Relaxed structures: Hf2MnB2

In Hf2MnB2, one Mn atom in 6 was replaced by Cu, Mo or Re. All runs used one cell of 30 atoms, in which the atoms and the lattice relaxed.

Hf2MnB2 (P4/mbm), relaxed in r2SCAN:
{"group": "P4/mbm", "cell": {"a": 6.07, "c": 3.337}, "sites": [["B", "4h", 0.1051, 0.3949, 0.5], ["Hf", "4g", 0.1851, 0.6851, 0], ["Mn", "2b", 0, 0, 0.5]]}

Hf2MnB2 (P4/mbm), relaxed in HSE06:
{"group": "P4/mbm", "cell": {"a": 6.104, "c": 3.319}, "sites": [["B", "4h", 0.1024, 0.3976, 0.5], ["Hf", "4g", 0.1869, 0.6869, 0], ["Mn", "2b", 0, 0, 0.5]]}

Hf2MnB2 (P4/mbm), relaxed in HSEsol:
{"group": "P4/mbm", "cell": {"a": 6.056, "c": 3.297}, "sites": [["B", "4h", 0.1032, 0.3968, 0.5], ["Hf", "4g", 0.1867, 0.6867, 0], ["Mn", "2b", 0, 0, 0.5]]}

Cu substituting for Mn in Hf2MnB2 (P4/mbm), 1 in 6, relaxed in r2SCAN:
{"group": "P4/m", "cell": {"a": 6.069, "c": 10.073}, "sites": [["B", "4j", 0.1086, 0.4042, 0], ["B", "8l", 0.1054, 0.3948, 0.3337], ["Cu", "1a", 0, 0, 0], ["Hf", "4k", 0.1847, 0.685, 0.5], ["Hf", "8l", 0.1851, 0.6832, 0.1689], ["Mn", "1c", 0.5, 0.5, 0], ["Mn", "2g", 0, 0, 0.337], ["Mn", "2h", 0.5, 0.5, 0.3326]]}

Cu substituting for Mn in Hf2MnB2 (P4/mbm), 1 in 6, relaxed in PBEsol:
{"group": "P4/m", "cell": {"a": 6.016, "c": 10.046}, "sites": [["B", "4j", 0.1111, 0.4032, 0], ["B", "8l", 0.1074, 0.3931, 0.3337], ["Cu", "1a", 0, 0, 0], ["Hf", "4k", 0.1839, 0.6842, 0.5], ["Hf", "8l", 0.184, 0.683, 0.1687], ["Mn", "1c", 0.5, 0.5, 0], ["Mn", "2g", 0, 0, 0.3378], ["Mn", "2h", 0.5, 0.5, 0.3325]]}

Cu substituting for Mn in Hf2MnB2 (P4/mbm), 1 in 6, relaxed in HSE06:
{"group": "P4/m", "cell": {"a": 6.109, "c": 10.008}, "sites": [["B", "4j", 0.1053, 0.4056, 0], ["B", "8l", 0.1027, 0.3972, 0.3337], ["Cu", "1a", 0, 0, 0], ["Hf", "4k", 0.1859, 0.6864, 0.5], ["Hf", "8l", 0.1876, 0.683, 0.1695], ["Mn", "1c", 0.5, 0.5, 0], ["Mn", "2g", 0, 0, 0.3349], ["Mn", "2h", 0.5, 0.5, 0.3329]]}

Mo substituting for Mn in Hf2MnB2 (P4/mbm), 1 in 6, relaxed in r2SCAN:
{"group": "P4/m", "cell": {"a": 6.112, "c": 10.023}, "sites": [["B", "4j", 0.1042, 0.3952, 0], ["B", "8l", 0.1039, 0.3946, 0.3344], ["Hf", "4k", 0.1852, 0.6854, 0.5], ["Hf", "8l", 0.1875, 0.6826, 0.1681], ["Mn", "1c", 0.5, 0.5, 0], ["Mn", "2g", 0, 0, 0.3327], ["Mn", "2h", 0.5, 0.5, 0.3346], ["Mo", "1a", 0, 0, 0]]}

Mo substituting for Mn in Hf2MnB2 (P4/mbm), 1 in 6, relaxed in PBEsol:
{"group": "P4/m", "cell": {"a": 6.061, "c": 9.986}, "sites": [["B", "4j", 0.106, 0.3945, 0], ["B", "8l", 0.1056, 0.3929, 0.3342], ["Hf", "4k", 0.1844, 0.6846, 0.5], ["Hf", "8l", 0.1866, 0.682, 0.1679], ["Mn", "1c", 0.5, 0.5, 0], ["Mn", "2g", 0, 0, 0.3326], ["Mn", "2h", 0.5, 0.5, 0.3348], ["Mo", "1a", 0, 0, 0]]}

Mo substituting for Mn in Hf2MnB2 (P4/mbm), 1 in 6, relaxed in HSE06:
{"group": "P4/m", "cell": {"a": 6.139, "c": 9.978}, "sites": [["B", "4j", 0.101, 0.3953, 0], ["B", "8l", 0.1015, 0.3971, 0.3348], ["Hf", "4k", 0.1865, 0.6871, 0.5], ["Hf", "8l", 0.1895, 0.6837, 0.1686], ["Mn", "1c", 0.5, 0.5, 0], ["Mn", "2g", 0, 0, 0.3325], ["Mn", "2h", 0.5, 0.5, 0.3344], ["Mo", "1a", 0, 0, 0]]}

Re substituting for Mn in Hf2MnB2 (P4/mbm), 1 in 6, relaxed in r2SCAN:
{"group": "P4/m", "cell": {"a": 6.094, "c": 10.034}, "sites": [["B", "4j", 0.1046, 0.3942, 0], ["B", "8l", 0.1044, 0.3943, 0.3341], ["Hf", "4k", 0.185, 0.6852, 0.5], ["Hf", "8l", 0.1866, 0.6824, 0.1681], ["Mn", "1c", 0.5, 0.5, 0], ["Mn", "2g", 0, 0, 0.3328], ["Mn", "2h", 0.5, 0.5, 0.3348], ["Re", "1a", 0, 0, 0]]}

Re substituting for Mn in Hf2MnB2 (P4/mbm), 1 in 6, relaxed in PBEsol:
{"group": "P4/m", "cell": {"a": 6.046, "c": 9.996}, "sites": [["B", "4j", 0.1064, 0.3931, 0], ["B", "8l", 0.1061, 0.3926, 0.3341], ["Hf", "4k", 0.1842, 0.6844, 0.5], ["Hf", "8l", 0.1858, 0.6816, 0.1679], ["Mn", "1c", 0.5, 0.5, 0], ["Mn", "2g", 0, 0, 0.3328], ["Mn", "2h", 0.5, 0.5, 0.3349], ["Re", "1a", 0, 0, 0]]}

Re substituting for Mn in Hf2MnB2 (P4/mbm), 1 in 6, relaxed in HSE06:
{"group": "P4/m", "cell": {"a": 6.121, "c": 9.991}, "sites": [["B", "4j", 0.1015, 0.3948, 0], ["B", "8l", 0.1018, 0.397, 0.3343], ["Hf", "4k", 0.1865, 0.6869, 0.5], ["Hf", "8l", 0.1885, 0.6835, 0.1685], ["Mn", "1c", 0.5, 0.5, 0], ["Mn", "2g", 0, 0, 0.3325], ["Mn", "2h", 0.5, 0.5, 0.3346], ["Re", "1a", 0, 0, 0]]}

Re substituting for Mn in Hf2MnB2 (P4/mbm), 1 in 6, relaxed in HSEsol:
{"group": "P4/m", "cell": {"a": 6.076, "c": 9.924}, "sites": [["B", "4j", 0.1025, 0.3943, 0], ["B", "8l", 0.1025, 0.3961, 0.3343], ["Hf", "4k", 0.1863, 0.6866, 0.5], ["Hf", "8l", 0.1884, 0.6832, 0.1685], ["Mn", "1c", 0.5, 0.5, 0], ["Mn", "2g", 0, 0, 0.3325], ["Mn", "2h", 0.5, 0.5, 0.3346], ["Re", "1a", 0, 0, 0]]}
